Relaxed structures from a DFT study of N at the asymmetric 52.2° grain boundary (3 -4 0)/(2 -11 10) (Σ75) in fcc Rh

They can include metastable forms and reference structures, such as a clean host or a free molecule. Learned potentials proposed many of the starting structures, and made any amorphous part.

The guest in the perfect crystal (NRh143), relaxed in r2SCAN:
144
Lattice="13.9644 0 0 0.2586 13.962 0 6.465 -7.1031 10.1367" pbc="T T T"
Rh 9.047 12.5 0.143
Rh 11.661 13.231 0.072
Rh 6.474 11.778 0.211
Rh 3.883 11.052 0.283
Rh 12.669 9.596 0.425
Rh 1.28 10.331 0.353
Rh 10.086 8.866 0.494
Rh 4.912 7.407 0.636
Rh 7.498 8.132 0.564
Rh 2.324 6.68 0.707
Rh 11.114 5.224 0.849
Rh 13.703 5.948 0.777
Rh 8.524 4.499 0.917
Rh 5.944 3.765 0.988
Rh 3.371 3.052 1.062
Rh 12.128 1.569 1.195
Rh 14.702 2.292 1.151
Rh 6.979 0.128 1.34
Rh 9.567 0.849 1.269
Rh 4.391 -0.599 1.406
Rh 13.45 11.921 1.537
Rh 2.053 12.611 1.492
Rh 10.863 11.176 1.619
Rh 8.273 10.445 1.69
Rh 3.102 8.995 1.829
Rh 5.69 9.72 1.76
Rh 14.478 8.265 1.903
Rh 9.309 6.809 2.042
Rh 11.893 7.536 1.973
Rh 6.723 6.082 2.128
Rh 4.132 5.351 2.185
Rh 12.934 3.896 2.324
Rh 15.518 4.639 2.263
Rh 10.339 3.168 2.398
Rh 5.165 1.709 2.534
Rh 7.751 2.436 2.465
Rh 2.58 0.962 2.63
Rh 11.385 -0.475 2.732
Rh 13.951 0.231 2.686
Rh 8.791 -1.202 2.815
Rh 6.205 -1.928 2.886
Rh 15.253 10.576 3.03
Rh 3.879 11.305 2.962
Rh 12.669 9.848 3.102
Rh 7.495 8.396 3.245
Rh 10.08 9.122 3.169
Rh 4.913 7.664 3.31
Rh 16.295 6.949 3.387
Rh 11.119 5.483 3.522
Rh 13.704 6.211 3.453
Rh 8.541 4.744 3.584
Rh 3.356 3.295 3.733
Rh 5.945 4.021 3.663
Rh 14.738 2.572 3.797
Rh 9.567 1.109 3.943
Rh 12.155 1.843 3.87
Rh 6.98 0.384 4.012
Rh 4.393 -0.348 4.086
Rh 13.188 -1.802 4.226
Rh 15.77 -1.081 4.161
Rh 10.603 -2.527 4.295
Rh 5.677 9.986 4.432
Rh 8.273 10.709 4.363
Rh 17.063 9.242 4.505
Rh 11.895 7.805 4.642
Rh 14.478 8.522 4.58
Rh 9.304 7.067 4.716
Rh 6.722 6.337 4.786
Rh 15.515 4.885 4.932
Rh 4.138 5.61 4.861
Rh 12.927 4.155 4.999
Rh 7.755 2.696 5.142
Rh 10.342 3.425 5.068
Rh 5.17 1.97 5.209
Rh 16.544 1.242 5.284
Rh 11.38 -0.212 5.421
Rh 13.96 0.517 5.354
Rh 8.796 -0.933 5.484
Rh 17.584 -2.398 5.64
Rh 6.203 -1.667 5.562
Rh 15.005 -3.132 5.711
Rh 12.411 -3.853 5.777
Rh 10.078 9.38 5.849
Rh 7.497 8.658 5.919
Rh 4.914 7.93 5.99
Rh 13.703 6.467 6.128
Rh 16.29 7.194 6.061
Rh 11.119 5.739 6.195
Rh 5.947 4.281 6.34
Rh 8.528 5.004 6.261
Rh 17.326 3.557 6.41
Rh 14.737 2.829 6.477
Rh 9.566 1.368 6.618
Rh 12.141 2.109 6.555
Rh 6.982 0.642 6.688
Rh 15.774 -0.814 6.833
Rh 18.362 -0.071 6.765
Rh 13.187 -1.544 6.9
Rh 8.018 -2.984 7.031
Rh 10.599 -2.268 6.97
Rh 5.434 -3.725 7.112
Rh 16.804 -4.452 7.182
Rh 11.89 8.049 7.325
Rh 14.475 8.781 7.256
Rh 9.307 7.3 7.375
Rh 18.11 5.869 7.549
Rh 6.713 6.571 7.462
Rh 15.516 5.14 7.607
Rh 10.344 3.682 7.744
Rh 12.929 4.414 7.675
Rh 7.753 2.957 7.816
Rh 19.134 2.228 7.887
Rh 13.96 0.77 8.014
Rh 16.546 1.502 7.957
Rh 11.376 0.044 8.1
Rh 6.203 -1.415 8.238
Rh 8.788 -0.683 8.166
Rh 17.58 -2.139 8.308
Rh 14.99 -2.865 8.381
Rh 9.838 -4.311 8.514
Rh 12.409 -3.598 8.452
Rh 7.203 -5.072 8.566
Rh 18.592 -5.792 8.669
Rh 16.29 7.45 8.735
Rh 13.705 6.728 8.799
Rh 8.518 5.248 8.934
Rh 11.115 6.004 8.875
Rh 19.915 4.562 9.026
Rh 17.328 3.816 9.087
Rh 12.155 2.357 9.227
Rh 14.738 3.083 9.152
Rh 9.567 1.635 9.295
Rh 18.357 0.175 9.437
Rh 6.979 0.904 9.365
Rh 15.771 -0.553 9.504
Rh 10.599 -2.008 9.648
Rh 13.183 -1.281 9.578
Rh 8.022 -2.717 9.715
Rh 19.36 -3.464 9.788
Rh 14.231 -4.92 9.929
Rh 16.791 -4.195 9.86
Rh 11.648 -5.647 9.999
Rh 9.043 -6.423 10.073
N 7.125 -6.287 10.055
